Relaxed structures from a DFT study of Fe on Mo's site at the coherent twin boundary on (112) in Mo (Im-3m)

They can include metastable forms and reference structures, such as a clean host or a free molecule. Learned potentials proposed many of the starting structures, and made any amorphous part.

A guest at one site (FeMo167, net moment 3.2 μB), relaxed in r2SCAN with the slip held:
168
Lattice="0 -8.9119 0 8.1861 4.4559 0 0 0 36.1514" pbc="T T T"
Fe 0.909 -6.684 1.233
Mo 3.64 -6.684 1.233
Mo 0.91 -2.228 1.234
Mo 3.636 -2.228 1.234
Mo 6.366 -2.228 1.234
Mo 6.368 2.228 1.231
Mo 2.711 -4.48 2.503
Mo 5.457 -4.456 2.517
Mo 2.711 0.024 2.503
Mo 5.457 0 2.517
Mo 8.184 0.004 2.516
Mo 8.184 4.452 2.516
Mo 1.822 -6.684 3.803
Mo 1.826 -2.228 3.805
Mo 4.54 -2.228 3.797
Mo 7.298 -2.228 3.778
Mo 4.554 2.228 3.804
Mo 7.278 2.228 3.806
Mo 0.917 -4.456 5.081
Mo 3.646 -4.455 5.081
Mo 6.374 -4.452 5.082
Mo 0.917 0 5.081
Mo 3.646 0 5.081
Mo 6.374 -0.003 5.082
Mo 2.721 -6.684 6.371
Mo 2.722 -2.228 6.368
Mo 5.456 -2.228 6.358
Mo 8.178 -2.228 6.369
Mo 5.45 2.228 6.366
Mo 8.179 2.228 6.366
Mo 1.823 -4.456 7.62
Mo 4.55 -4.456 7.621
Mo 7.279 -4.456 7.622
Mo 1.823 0 7.62
Mo 4.55 0 7.621
Mo 7.279 0 7.622
Mo 0.9 -6.684 8.98
Mo 3.629 -6.684 8.978
Mo 0.901 -2.228 8.98
Mo 3.63 -2.228 8.978
Mo 6.357 -2.228 8.978
Mo 6.358 2.228 8.98
Mo 1.825 -4.456 10.337
Mo 4.554 -4.456 10.338
Mo 7.282 -4.456 10.337
Mo 1.825 0 10.337
Mo 4.554 0 10.338
Mo 7.282 0 10.337
Mo 2.723 -6.684 11.591
Mo 2.724 -2.228 11.591
Mo 5.452 -2.228 11.591
Mo 8.18 -2.228 11.591
Mo 5.452 2.228 11.591
Mo 8.181 2.228 11.591
Mo 0.92 -4.456 12.879
Mo 3.649 -4.456 12.879
Mo 6.377 -4.456 12.88
Mo 0.92 0 12.879
Mo 3.649 0 12.879
Mo 6.377 0 12.88
Mo 1.825 -6.684 14.159
Mo 1.824 -2.228 14.159
Mo 4.553 -2.228 14.159
Mo 7.282 -2.228 14.159
Mo 4.553 2.228 14.159
Mo 7.282 2.228 14.159
Mo -0.001 -4.456 15.451
Mo 2.728 -4.456 15.45
Mo 5.457 -4.456 15.45
Mo -0.001 0 15.451
Mo 2.728 0 15.45
Mo 5.457 0 15.45
Mo 0.909 -6.684 16.738
Mo 3.638 -6.684 16.738
Mo 0.909 -2.228 16.738
Mo 3.637 -2.228 16.738
Mo 6.366 -2.228 16.738
Mo 6.366 2.228 16.738
Mo 1.819 -4.456 18.023
Mo 4.548 -4.456 18.023
Mo 7.277 -4.456 18.023
Mo 1.819 0 18.023
Mo 4.548 0 18.023
Mo 7.277 0 18.023
Mo 0 -6.684 19.308
Mo 2.729 -6.684 19.308
Mo 0 -2.228 19.308
Mo 2.729 -2.228 19.308
Mo 5.458 -2.228 19.308
Mo 5.458 2.228 19.308
Mo 0.91 -4.456 20.596
Mo 3.639 -4.456 20.595
Mo 6.368 -4.456 20.595
Mo 0.91 0 20.596
Mo 3.639 0 20.595
Mo 6.368 0 20.595
Mo 1.814 -6.684 21.887
Mo 1.814 -2.228 21.887
Mo 4.542 -2.228 21.887
Mo 7.271 -2.228 21.887
Mo 4.542 2.228 21.887
Mo 7.271 2.228 21.887
Mo 2.718 -4.456 23.167
Mo 5.447 -4.456 23.167
Mo 8.176 -4.456 23.167
Mo 2.718 0 23.167
Mo 5.447 0 23.167
Mo 8.176 0 23.167
Mo 0.914 -6.684 24.455
Mo 3.643 -6.684 24.454
Mo 0.915 -2.228 24.455
Mo 3.643 -2.228 24.454
Mo 6.372 -2.228 24.455
Mo 6.372 2.228 24.455
Mo 1.813 -4.456 25.709
Mo 4.542 -4.456 25.709
Mo 7.271 -4.456 25.709
Mo 1.813 0 25.709
Mo 4.542 0 25.709
Mo 7.271 0 25.709
Mo 0.009 -6.684 27.067
Mo 2.737 -6.684 27.066
Mo 0.009 -2.228 27.067
Mo 2.738 -2.228 27.066
Mo 5.467 -2.228 27.067
Mo 5.466 2.228 27.066
Mo 1.814 -4.456 28.425
Mo 4.542 -4.456 28.422
Mo 7.272 -4.456 28.423
Mo 1.814 0 28.425
Mo 4.542 0 28.422
Mo 7.272 0.001 28.423
Mo 0.915 -6.684 29.68
Mo 3.645 -6.684 29.68
Mo 0.916 -2.228 29.679
Mo 3.644 -2.228 29.679
Mo 6.372 -2.228 29.679
Mo 6.372 2.228 29.681
Mo 2.721 -4.457 30.966
Mo 5.45 -4.455 30.966
Mo 8.177 -4.456 30.968
Mo 2.721 0.001 30.966
Mo 5.45 -0.001 30.966
Mo 8.177 0 30.968
Mo 1.815 -6.684 32.245
Mo 1.815 -2.228 32.248
Mo 4.544 -2.228 32.248
Mo 7.272 -2.228 32.245
Mo 7.272 2.228 32.246
Mo 4.539 2.228 32.254
Mo 0.912 -4.455 33.536
Mo 3.642 -4.459 33.536
Mo 6.369 -4.457 33.536
Mo 0.912 -0.001 33.536
Mo 3.642 0.003 33.536
Mo 6.369 0.001 33.536
Mo 0.002 -6.684 34.821
Mo 2.712 -6.684 34.848
Mo 2.733 -2.228 34.82
Mo 5.456 -2.228 34.822
Mo 5.471 2.228 34.828
Mo 8.185 2.228 34.821
Mo 1.82 -4.454 36.102
Mo 4.548 -4.456 36.102
Mo 7.295 -4.432 36.116
Mo 1.82 -0.002 36.102
Mo 4.548 0 36.102
Mo 7.295 -0.024 36.116

A guest at one site (FeMo167, net moment 2.9 μB), relaxed in r2SCAN with the slip held:
168
Lattice="0 -8.9119 0 8.1861 4.4559 0 0 0 36.1514" pbc="T T T"
Mo 0.907 -6.684 1.24
Mo 3.638 -6.684 1.241
Mo 0.908 -2.228 1.241
Mo 3.636 -2.228 1.24
Mo 6.365 -2.228 1.24
Mo 6.364 2.228 1.241
Mo 0 -4.455 2.528
Mo 2.728 -4.456 2.526
Mo 5.456 -4.454 2.527
Mo 0 -0.001 2.528
Mo 2.728 0 2.526
Mo 5.456 -0.002 2.527
Mo 1.824 -6.684 3.818
Mo 1.824 -2.228 3.82
Mo 4.552 -2.228 3.819
Mo 7.281 -2.228 3.814
Mo 4.55 2.228 3.827
Mo 7.28 2.228 3.816
Mo 0.92 -4.455 5.095
Mo 3.649 -4.459 5.098
Mo 6.379 -4.454 5.098
Mo 0.92 -0.001 5.095
Mo 3.649 0.003 5.098
Mo 6.379 -0.002 5.098
Mo 0 -6.684 6.388
Mo 2.709 -6.684 6.397
Mo 2.722 -2.228 6.381
Mo 5.451 -2.228 6.381
Mo 5.461 2.228 6.392
Mo 8.183 2.228 6.383
Mo 1.823 -4.467 7.644
Mo 4.553 -4.458 7.632
Mo 7.298 -4.438 7.647
Mo 1.823 0.011 7.644
Mo 4.553 0.002 7.632
Mo 7.298 -0.018 7.647
Fe 0.881 -6.684 8.986
Mo 3.607 -6.684 8.986
Mo 0.899 -2.228 8.986
Mo 3.636 -2.228 8.986
Mo 6.337 -2.228 8.986
Mo 6.369 2.228 8.986
Mo 1.823 -4.467 10.328
Mo 4.553 -4.458 10.34
Mo 7.298 -4.438 10.325
Mo 1.823 0.011 10.328
Mo 4.553 0.002 10.34
Mo 7.298 -0.018 10.325
Mo 0 -6.684 11.584
Mo 2.709 -6.684 11.574
Mo 2.722 -2.228 11.591
Mo 5.451 -2.228 11.591
Mo 5.461 2.228 11.58
Mo 8.183 2.228 11.589
Mo 0.92 -4.455 12.877
Mo 3.649 -4.459 12.874
Mo 6.379 -4.454 12.874
Mo 0.92 -0.001 12.877
Mo 3.649 0.003 12.874
Mo 6.379 -0.002 12.874
Mo 4.55 2.228 14.145
Mo 1.824 -6.684 14.154
Mo 1.824 -2.228 14.152
Mo 4.552 -2.228 14.153
Mo 7.281 -2.228 14.158
Mo 7.28 2.228 14.156
Mo 0 -4.455 15.444
Mo 2.728 -4.456 15.446
Mo 5.456 -4.454 15.445
Mo 0 -0.001 15.444
Mo 2.728 0 15.446
Mo 5.456 -0.002 15.445
Mo 0.907 -6.684 16.732
Mo 3.638 -6.684 16.731
Mo 0.908 -2.228 16.731
Mo 3.636 -2.228 16.732
Mo 6.365 -2.228 16.732
Mo 6.364 2.228 16.731
Mo 1.817 -4.456 18.017
Mo 4.546 -4.456 18.018
Mo 7.275 -4.456 18.019
Mo 1.817 0 18.017
Mo 4.546 0 18.018
Mo 7.275 0 18.019
Mo 2.727 -6.684 19.303
Mo 2.727 -2.228 19.304
Mo 5.456 -2.228 19.303
Mo 8.185 -2.228 19.303
Mo 5.456 2.228 19.304
Mo 8.185 2.228 19.303
Mo 0.909 -4.456 20.591
Mo 3.638 -4.456 20.591
Mo 6.366 -4.456 20.591
Mo 0.909 0 20.591
Mo 3.638 0 20.591
Mo 6.366 0 20.591
Mo 1.813 -6.684 21.882
Mo 1.813 -2.228 21.882
Mo 4.542 -2.228 21.882
Mo 7.27 -2.228 21.882
Mo 4.542 2.228 21.881
Mo 7.27 2.228 21.882
Mo 2.718 -4.456 23.162
Mo 5.447 -4.456 23.162
Mo 8.176 -4.456 23.162
Mo 2.718 0 23.162
Mo 5.447 0 23.162
Mo 8.176 0 23.162
Mo 0.916 -2.228 24.45
Mo 3.645 -2.228 24.45
Mo 6.374 -2.228 24.45
Mo 6.373 2.228 24.45
Mo 0.916 -6.684 24.45
Mo 3.644 -6.684 24.45
Mo 1.816 -4.456 25.704
Mo 4.545 -4.456 25.704
Mo 7.273 -4.456 25.705
Mo 1.816 0 25.704
Mo 4.545 0 25.704
Mo 7.273 0 25.705
Mo 0.016 -6.684 27.062
Mo 2.746 -6.684 27.062
Mo 0.016 -2.228 27.062
Mo 2.745 -2.228 27.062
Mo 5.474 -2.228 27.062
Mo 5.474 2.228 27.062
Mo 1.816 -4.456 28.419
Mo 4.545 -4.456 28.419
Mo 7.273 -4.456 28.419
Mo 1.816 0 28.419
Mo 4.545 0 28.419
Mo 7.273 0 28.419
Mo 0.916 -6.684 29.673
Mo 3.644 -6.684 29.673
Mo 0.916 -2.228 29.674
Mo 3.645 -2.228 29.673
Mo 6.374 -2.228 29.674
Mo 6.373 2.228 29.674
Mo 2.718 -4.456 30.961
Mo 5.447 -4.456 30.961
Mo 8.176 -4.456 30.961
Mo 2.718 0 30.961
Mo 5.447 0 30.961
Mo 8.176 0 30.961
Mo 1.813 -6.684 32.242
Mo 1.813 -2.228 32.242
Mo 4.542 -2.228 32.242
Mo 7.27 -2.228 32.241
Mo 4.542 2.228 32.242
Mo 7.27 2.228 32.241
Mo 0.909 -4.456 33.533
Mo 3.638 -4.456 33.533
Mo 6.366 -4.456 33.533
Mo 0.909 0 33.533
Mo 3.638 0 33.533
Mo 6.366 0 33.533
Mo 2.727 -6.684 34.82
Mo 2.727 -2.228 34.82
Mo 5.456 -2.228 34.821
Mo 8.185 -2.228 34.821
Mo 5.456 2.228 34.819
Mo 8.185 2.228 34.82
Mo 1.817 -4.456 36.107
Mo 4.546 -4.456 36.105
Mo 7.275 -4.456 36.105
Mo 1.817 0 36.107
Mo 4.546 0 36.105
Mo 7.275 0 36.105

A guest at one site (FeMo167, net moment 2.6 μB), relaxed in r2SCAN with the slip held:
168
Lattice="0 -8.9119 0 8.1861 4.4559 0 0 0 36.1514" pbc="T T T"
Mo 0.908 -6.683 1.243
Mo 3.638 -6.684 1.243
Mo 0.908 -2.229 1.243
Mo 3.638 -2.227 1.243
Mo 6.367 -2.229 1.243
Mo 6.367 2.229 1.243
Mo 2.729 -4.456 2.532
Mo 5.459 -4.456 2.53
Mo 0.001 0 2.528
Mo 2.73 0 2.526
Mo 5.452 0 2.539
Mo 8.184 0 2.529
Mo 1.827 -6.682 3.82
Mo 1.827 -2.23 3.82
Mo 4.556 -2.224 3.822
Mo 7.284 -2.226 3.82
Mo 4.556 2.224 3.822
Mo 7.284 2.226 3.82
Mo 0.921 -4.456 5.1
Mo 3.657 -4.456 5.093
Mo 6.377 -4.456 5.101
Mo 0.92 0 5.09
Mo 3.629 0 5.125
Mo 6.388 0 5.11
Mo 0.014 -6.71 6.394
Mo 2.727 -6.689 6.388
Mo 0.014 -2.202 6.394
Mo 2.727 -2.223 6.388
Mo 5.459 -2.228 6.384
Mo 5.459 2.228 6.384
Mo 1.825 -4.456 7.622
Mo 4.559 -4.456 7.637
Mo 7.305 -4.456 7.643
Fe 1.829 0 7.599
Mo 4.548 0 7.639
Mo 7.292 0 7.642
Mo 0.895 -6.7 8.982
Mo 3.621 -6.697 8.962
Mo 0.895 -2.211 8.982
Mo 3.621 -2.215 8.962
Mo 6.358 -2.228 8.988
Mo 6.358 2.228 8.988
Mo 1.819 -4.456 10.329
Mo 4.537 -4.456 10.337
Mo 7.268 -4.456 10.347
Mo 1.817 0 10.259
Mo 4.563 0 10.341
Mo 7.288 0 10.339
Mo 2.72 -6.694 11.585
Mo 2.72 -2.218 11.585
Mo 5.448 -2.227 11.591
Mo 8.183 -2.232 11.582
Mo 5.448 2.227 11.591
Mo 8.183 2.232 11.582
Mo 0.922 -4.456 12.873
Mo 3.642 -4.456 12.871
Mo 6.371 -4.456 12.878
Mo 0.914 0 12.868
Mo 3.636 0 12.86
Mo 6.379 0 12.877
Mo 1.823 -6.684 14.151
Mo 1.823 -2.228 14.151
Mo 4.551 -2.226 14.154
Mo 7.281 -2.228 14.153
Mo 4.551 2.226 14.154
Mo 7.281 2.228 14.153
Mo -0.001 -4.456 15.446
Mo 2.727 -4.456 15.444
Mo 5.454 -4.456 15.444
Mo 0 0 15.443
Mo 2.725 0 15.443
Mo 5.453 0 15.441
Mo 0.908 -6.684 16.732
Mo 3.637 -6.684 16.732
Mo 0.908 -2.228 16.732
Mo 3.637 -2.227 16.732
Mo 6.367 -2.228 16.732
Mo 6.367 2.228 16.732
Mo 1.82 -4.456 18.018
Mo 4.548 -4.456 18.017
Mo 7.276 -4.456 18.017
Mo 1.82 0 18.016
Mo 4.548 0 18.017
Mo 7.276 0 18.017
Mo 0.001 -6.684 19.303
Mo 2.73 -6.684 19.302
Mo 0.001 -2.228 19.303
Mo 2.73 -2.228 19.302
Mo 5.458 -2.228 19.303
Mo 5.458 2.228 19.303
Mo 0.911 -4.456 20.59
Mo 3.64 -4.456 20.591
Mo 6.369 -4.456 20.59
Mo 0.912 0 20.591
Mo 3.64 0 20.59
Mo 6.369 0 20.591
Mo 1.816 -6.684 21.882
Mo 1.816 -2.228 21.882
Mo 4.545 -2.228 21.882
Mo 7.273 -2.228 21.882
Mo 4.545 2.228 21.882
Mo 7.273 2.228 21.882
Mo 2.721 -4.456 23.162
Mo 5.45 -4.456 23.162
Mo 8.179 -4.456 23.162
Mo 2.721 0 23.162
Mo 5.45 0 23.162
Mo 8.179 0 23.162
Mo 0.918 -6.684 24.45
Mo 3.647 -6.684 24.451
Mo 0.918 -2.228 24.45
Mo 3.647 -2.228 24.451
Mo 6.376 -2.228 24.45
Mo 6.376 2.228 24.45
Mo 1.818 -4.456 25.705
Mo 4.546 -4.456 25.705
Mo 7.275 -4.456 25.705
Mo 1.817 0 25.705
Mo 4.547 0 25.705
Mo 7.275 0 25.705
Mo 0.014 -6.684 27.062
Mo 2.742 -6.684 27.062
Mo 0.014 -2.228 27.062
Mo 2.742 -2.228 27.062
Mo 5.472 -2.228 27.063
Mo 5.472 2.228 27.063
Mo 1.811 -4.456 28.42
Mo 4.54 -4.456 28.421
Mo 7.269 -4.456 28.419
Mo 1.811 0 28.421
Mo 4.541 0 28.42
Mo 7.269 0 28.421
Mo 0.913 -6.684 29.675
Mo 3.641 -6.684 29.675
Mo 0.913 -2.228 29.675
Mo 3.641 -2.228 29.675
Mo 6.37 -2.228 29.675
Mo 6.37 2.228 29.675
Mo 2.715 -4.456 30.963
Mo 5.444 -4.456 30.962
Mo 8.172 -4.456 30.964
Mo 2.716 0 30.963
Mo 5.444 0 30.963
Mo 8.173 0 30.963
Mo 1.811 -6.684 32.243
Mo 1.811 -2.228 32.243
Mo 4.54 -2.228 32.244
Mo 7.268 -2.228 32.243
Mo 4.54 2.228 32.244
Mo 7.268 2.228 32.243
Mo 0.906 -4.456 33.535
Mo 3.635 -4.456 33.534
Mo 6.365 -4.456 33.536
Mo 0.907 0 33.534
Mo 3.635 0 33.535
Mo 6.364 0 33.534
Mo 2.726 -6.684 34.823
Mo 2.726 -2.228 34.823
Mo 5.454 -2.228 34.821
Mo 8.184 -2.228 34.822
Mo 5.454 2.228 34.821
Mo 8.184 2.228 34.822
Mo 1.817 -4.456 36.109
Mo 4.545 -4.456 36.109
Mo 7.274 -4.456 36.107
Mo 1.818 0 36.111
Mo 4.547 0 36.108
Mo 7.273 0 36.109

A guest at one site (FeMo167, net moment 2.9 μB), relaxed in r2SCAN with the slip held:
168
Lattice="0 -8.9119 0 8.1861 4.4559 0 0 0 36.1514" pbc="T T T"
Mo 0.911 -6.684 1.239
Mo 3.635 -6.684 1.249
Mo 0.911 -2.228 1.243
Mo 3.64 -2.228 1.242
Mo 6.367 -2.228 1.239
Mo 6.367 2.228 1.241
Mo 0.001 -4.454 2.526
Mo 2.732 -4.459 2.526
Mo 5.458 -4.456 2.527
Mo 0.001 -0.002 2.526
Mo 2.732 0.003 2.526
Mo 5.458 0 2.527
Mo 1.809 -6.684 3.838
Mo 1.827 -2.228 3.813
Mo 4.551 -2.228 3.819
Mo 7.284 -2.228 3.816
Mo 4.566 2.228 3.825
Mo 7.279 2.228 3.816
Mo 0.919 -4.453 5.089
Mo 3.648 -4.457 5.092
Mo 6.393 -4.432 5.107
Mo 0.919 -0.003 5.089
Mo 3.648 0.001 5.092
Mo 6.393 -0.024 5.107
Mo 2.719 -6.684 6.372
Mo 2.713 -2.228 6.38
Mo 5.449 -2.228 6.378
Fe 8.182 -2.228 6.371
Mo 5.454 2.228 6.381
Mo 8.173 2.228 6.376
Mo 1.796 -4.479 7.61
Mo 4.547 -4.457 7.628
Mo 7.275 -4.449 7.63
Mo 1.796 0.023 7.61
Mo 4.547 0.001 7.628
Mo 7.275 -0.007 7.63
Mo 0.904 -6.684 8.968
Mo 3.632 -6.684 8.979
Mo 0.897 -2.228 8.977
Mo 3.617 -2.228 8.975
Mo 6.363 -2.228 8.96
Mo 6.351 2.228 8.987
Mo 1.826 -4.459 10.33
Mo 4.555 -4.454 10.339
Mo 7.284 -4.458 10.333
Mo 1.826 0.003 10.33
Mo 4.555 -0.002 10.339
Mo 7.284 0.002 10.333
Mo 2.722 -6.684 11.588
Mo 2.721 -2.228 11.589
Mo 5.454 -2.228 11.587
Mo 8.179 -2.228 11.583
Mo 5.452 2.228 11.592
Mo 8.183 2.228 11.585
Mo 0.92 -4.457 12.875
Mo 3.649 -4.455 12.875
Mo 6.379 -4.456 12.876
Mo 0.92 0.001 12.875
Mo 3.649 -0.001 12.875
Mo 6.379 0 12.876
Mo 1.823 -6.684 14.154
Mo 1.824 -2.228 14.155
Mo 4.553 -2.228 14.155
Mo 7.282 -2.228 14.155
Mo 4.553 2.228 14.157
Mo 7.282 2.228 14.156
Mo 2.728 -4.456 15.447
Mo 5.456 -4.455 15.447
Mo 2.728 0 15.447
Mo 5.456 -0.001 15.447
Mo 8.185 0 15.448
Mo 8.185 4.456 15.448
Mo 0.909 -6.684 16.734
Mo 3.637 -6.684 16.734
Mo 0.908 -2.228 16.734
Mo 3.637 -2.228 16.734
Mo 6.366 -2.228 16.734
Mo 6.366 2.228 16.735
Mo 1.819 -4.456 18.019
Mo 4.548 -4.456 18.02
Mo 7.276 -4.456 18.019
Mo 1.819 0 18.019
Mo 4.548 0 18.02
Mo 7.276 0 18.019
Mo 0 -6.684 19.305
Mo 2.729 -6.684 19.305
Mo 0 -2.228 19.305
Mo 2.728 -2.228 19.305
Mo 5.457 -2.228 19.305
Mo 5.457 2.228 19.305
Mo 0.91 -4.456 20.592
Mo 3.638 -4.456 20.592
Mo 6.367 -4.456 20.592
Mo 0.91 0 20.592
Mo 3.638 0 20.592
Mo 6.367 0 20.592
Mo 1.813 -6.684 21.884
Mo 1.813 -2.228 21.883
Mo 4.542 -2.228 21.883
Mo 7.271 -2.228 21.884
Mo 4.542 2.228 21.884
Mo 7.271 2.228 21.884
Mo 2.718 -4.456 23.164
Mo 5.447 -4.456 23.164
Mo 8.176 -4.456 23.164
Mo 2.718 0 23.164
Mo 5.447 0 23.164
Mo 8.176 0 23.164
Mo 0.915 -6.684 24.451
Mo 3.644 -6.684 24.451
Mo 0.915 -2.228 24.451
Mo 3.644 -2.228 24.451
Mo 6.372 -2.228 24.451
Mo 6.372 2.228 24.451
Mo 1.814 -4.456 25.706
Mo 4.543 -4.456 25.706
Mo 7.272 -4.456 25.706
Mo 1.814 0 25.706
Mo 4.543 0 25.706
Mo 7.272 0 25.706
Mo 0.01 -6.684 27.063
Mo 2.74 -6.684 27.063
Mo 0.011 -2.228 27.063
Mo 2.74 -2.228 27.062
Mo 5.468 -2.228 27.063
Mo 5.469 2.228 27.064
Mo 1.815 -4.456 28.42
Mo 4.544 -4.456 28.42
Mo 7.272 -4.456 28.421
Mo 1.815 0 28.42
Mo 4.544 0 28.42
Mo 7.272 0 28.421
Mo 0.916 -6.684 29.676
Mo 3.645 -6.684 29.676
Mo 0.916 -2.228 29.675
Mo 3.644 -2.228 29.676
Mo 6.373 -2.228 29.676
Mo 6.373 2.228 29.675
Mo 2.72 -4.456 30.963
Mo 5.448 -4.456 30.963
Mo 8.177 -4.456 30.963
Mo 2.72 0 30.963
Mo 5.448 0 30.963
Mo 8.177 0 30.963
Mo 1.815 -6.684 32.243
Mo 1.814 -2.228 32.243
Mo 4.544 -2.228 32.244
Mo 7.272 -2.228 32.243
Mo 4.544 2.228 32.243
Mo 7.272 2.228 32.243
Mo 0.912 -4.456 33.535
Mo 3.64 -4.456 33.534
Mo 6.37 -4.457 33.533
Mo 0.912 0.001 33.535
Mo 3.64 0 33.534
Mo 6.37 0.001 33.533
Mo 0.002 -6.684 34.823
Mo 2.732 -6.684 34.823
Mo 0.002 -2.228 34.823
Mo 2.73 -2.228 34.822
Mo 5.459 -2.228 34.822
Mo 5.458 2.228 34.823
Mo 1.822 -4.457 36.107
Mo 4.551 -4.456 36.107
Mo 7.278 -4.456 36.109
Mo 1.822 0.001 36.107
Mo 4.551 0 36.107
Mo 7.278 0 36.109

A guest at one site (FeMo167, net moment 3.2 μB), relaxed in r2SCAN with the slip held:
168
Lattice="0 -8.9119 0 8.1861 4.4559 0 0 0 36.1514" pbc="T T T"
Mo 0.907 -6.681 1.23
Mo 3.62 -6.708 1.216
Mo 0.907 -2.231 1.23
Mo 3.62 -2.204 1.216
Mo 6.367 -2.228 1.23
Mo 6.367 2.228 1.23
Mo 2.729 -4.456 2.514
Mo 5.444 -4.456 2.506
Mo 0.016 0 2.488
Mo 2.724 0 2.515
Mo 5.457 0 2.512
Mo 8.182 0 2.516
Mo 1.822 -6.683 3.802
Mo 1.822 -2.229 3.802
Mo 4.551 -2.229 3.802
Mo 7.278 -2.23 3.802
Mo 4.551 2.229 3.802
Mo 7.278 2.23 3.802
Mo 0.917 -4.456 5.079
Mo 3.647 -4.456 5.081
Mo 6.38 -4.456 5.073
Mo 0.917 0 5.081
Mo 3.648 0 5.081
Mo 6.374 0 5.079
Mo 2.721 -6.684 6.367
Mo 2.721 -2.228 6.367
Mo 5.449 -2.228 6.369
Mo 8.178 -2.229 6.368
Mo 5.449 2.228 6.369
Mo 8.178 2.229 6.368
Mo 1.823 -4.456 7.622
Mo 4.554 -4.456 7.621
Mo 7.28 -4.456 7.621
Mo 1.824 0 7.62
Mo 4.552 0 7.624
Mo 7.281 0 7.623
Mo 0.9 -6.684 8.98
Mo 3.629 -6.683 8.981
Mo 0.9 -2.227 8.98
Mo 3.629 -2.228 8.981
Mo 6.358 -2.228 8.981
Mo 6.358 2.228 8.981
Mo 1.826 -4.456 10.339
Mo 4.554 -4.456 10.338
Mo 7.282 -4.456 10.338
Mo 1.826 0 10.337
Mo 4.555 0 10.338
Mo 7.284 0 10.338
Mo 2.724 -6.684 11.592
Mo 2.724 -2.228 11.592
Mo 5.453 -2.228 11.593
Mo 8.181 -2.228 11.592
Mo 5.453 2.228 11.593
Mo 8.181 2.228 11.592
Mo 0.921 -4.456 12.88
Mo 3.649 -4.456 12.88
Mo 6.378 -4.456 12.88
Mo 0.921 0 12.88
Mo 3.649 0 12.88
Mo 6.378 0 12.88
Mo 1.825 -6.684 14.16
Mo 1.825 -2.228 14.16
Mo 4.553 -2.228 14.16
Mo 7.282 -2.228 14.16
Mo 4.553 2.228 14.16
Mo 7.282 2.228 14.16
Mo -0.001 -4.456 15.451
Mo 2.728 -4.456 15.451
Mo 5.457 -4.456 15.452
Mo 0 0 15.451
Mo 2.728 0 15.451
Mo 5.457 0 15.451
Mo 0.909 -6.684 16.739
Mo 3.638 -6.684 16.739
Mo 0.909 -2.228 16.739
Mo 3.638 -2.228 16.739
Mo 6.367 -2.228 16.739
Mo 6.367 2.228 16.739
Mo 1.819 -4.456 18.024
Mo 4.548 -4.456 18.024
Mo 7.276 -4.456 18.024
Mo 1.819 0 18.024
Mo 4.548 0 18.024
Mo 7.277 0 18.024
Mo 0 -6.684 19.309
Mo 2.729 -6.684 19.309
Mo 0 -2.228 19.309
Mo 2.729 -2.228 19.309
Mo 5.458 -2.228 19.309
Mo 5.458 2.228 19.309
Mo 0.91 -4.456 20.596
Mo 3.639 -4.456 20.596
Mo 6.367 -4.456 20.596
Mo 0.91 0 20.596
Mo 3.639 0 20.596
Mo 6.368 0 20.596
Mo 1.814 -6.684 21.888
Mo 1.814 -2.228 21.888
Mo 4.542 -2.228 21.888
Mo 7.271 -2.228 21.888
Mo 4.542 2.228 21.888
Mo 7.271 2.228 21.888
Mo 2.718 -4.456 23.167
Mo 5.447 -4.456 23.167
Mo 8.176 -4.456 23.168
Mo 2.718 0 23.168
Mo 5.447 0 23.168
Mo 8.175 0 23.168
Mo 0.914 -6.684 24.456
Mo 3.643 -6.684 24.456
Mo 0.914 -2.228 24.456
Mo 3.643 -2.228 24.456
Mo 6.372 -2.228 24.455
Mo 6.372 2.228 24.455
Mo 1.812 -4.456 25.709
Mo 4.541 -4.456 25.709
Mo 7.27 -4.456 25.709
Mo 1.813 0 25.71
Mo 4.542 0 25.709
Mo 7.27 0 25.71
Mo 0.009 -6.683 27.066
Mo 2.738 -6.684 27.068
Mo 0.009 -2.228 27.066
Mo 2.738 -2.227 27.068
Mo 5.466 -2.228 27.066
Mo 5.466 2.228 27.066
Mo 1.815 -4.456 28.425
Mo 4.544 -4.456 28.425
Mo 7.273 -4.456 28.423
Mo 1.814 0 28.428
Mo 4.544 0 28.426
Mo 7.271 0 28.427
Mo 0.917 -6.684 29.681
Mo 3.646 -6.685 29.679
Mo 0.917 -2.228 29.681
Mo 3.646 -2.227 29.679
Mo 6.375 -2.228 29.679
Mo 6.375 2.228 29.679
Mo 2.721 -4.456 30.969
Mo 5.45 -4.456 30.968
Mo 8.176 -4.456 30.966
Mo 2.722 0 30.966
Mo 5.444 0 30.975
Mo 8.178 0 30.966
Mo 1.816 -6.683 32.246
Mo 1.816 -2.229 32.246
Mo 4.546 -2.225 32.245
Mo 7.273 -2.227 32.246
Mo 4.546 2.225 32.245
Mo 7.273 2.227 32.246
Mo 0.909 -4.456 33.534
Mo 3.643 -4.456 33.532
Mo 6.367 -4.456 33.535
Mo 0.915 0 33.533
Mo 6.381 0 33.542
Mo 3.622 0 33.56
Mo 0.019 -6.708 34.831
Mo 2.731 -6.681 34.818
Mo 0.019 -2.204 34.831
Mo 2.731 -2.231 34.818
Mo 5.458 -2.228 34.818
Mo 5.458 2.228 34.818
Mo 1.819 -4.456 36.1
Mo 4.546 -4.456 36.1
Mo 7.275 -4.456 36.099
Fe 1.819 0 36.1
Mo 4.549 0 36.1
Mo 7.278 0 36.099
